Relaxed crystal structures

PbOs2O6 (P-1), relaxed in r2SCAN:
{"group": "P-1", "cell": {"a": 5.537, "b": 6.488, "c": 7.172, "alpha": 66.28, "beta": 70.26, "gamma": 74.7}, "sites": [["Pb", "2i", 0.2236, 0.2094, 0.3929], ["Os", "2i", 0.8122, 0.1406, 0.0464], ["Os", "2i", 0.6423, 0.5905, 0.2629], ["O", "2i", 0.6176, 0.894, 0.2724], ["O", "2i", 0.1066, 0.9942, 0.1707], ["O", "2i", 0.2929, 0.5414, 0.4549], ["O", "2i", 0.674, 0.2744, 0.2754], ["O", "2i", 0.5069, 0.7, 0.0264], ["O", "2i", 1.0017, 0.6053, 0.1368]]}

SrOs2O6 (P-31m), relaxed in HSE06:
{"group": "P-31m", "cell": {"a": 5.247, "c": 5.286}, "sites": [["Sr", "1a", 0, 0, 0], ["Os", "2d", "1/3", "2/3", 0.5], ["O", "6k", 0.3755, 0, 0.3029]]}

PbOs2O6 (R-3m), relaxed in r2SCAN:
{"group": "R-3m", "cell": {"a": 10.309, "c": 11.034}, "sites": [["Pb", "3a", 0, 0, 0], ["Pb", "6c", 0, 0, 0.3353], ["Os", "18g", 0.35, 0, 0.5], ["O", "18h", 0.9049, 0.0951, 0.1915], ["O", "18h", 0.8503, 0.1497, 0.5352], ["O", "18f", 0.2818, 0, 0]]}

PbOs2O6 (Pnma), relaxed in r2SCAN:
{"group": "Pnma", "cell": {"a": 10.888, "b": 7.47, "c": 5.616}, "sites": [["Pb", "4c", 0.4577, 0.25, 0.0528], ["Os", "8d", 0.3589, 0.5004, 0.5496], ["O", "8d", 0.2731, 0.4501, 0.837], ["O", "8d", 0.5193, 0.4636, 0.7134], ["O", "4c", 0.6311, 0.25, 0.355], ["O", "4c", 0.3554, 0.25, 0.4585]]}

RaOs2O6 (R3), relaxed in r2SCAN:
{"group": "R3", "cell": {"a": 13.236, "c": 8.161}, "sites": [["Ra", "9b", 0.7576, 0.878, 0.8953], ["Os", "9b", 0.7179, 0.7914, 0.4384], ["Os", "9b", 0.2853, 0.2108, 0.5887], ["O", "9b", 0.7719, 0.8867, 0.2402], ["O", "9b", 0.2283, 0.1131, 0.7881], ["O", "9b", 0.8553, 0.777, 0.4422], ["O", "9b", 0.1411, 0.2124, 0.573], ["O", "9b", 0.6678, 0.9868, 0.0694], ["O", "9b", 0.3433, 0.0307, 0.9759]]}
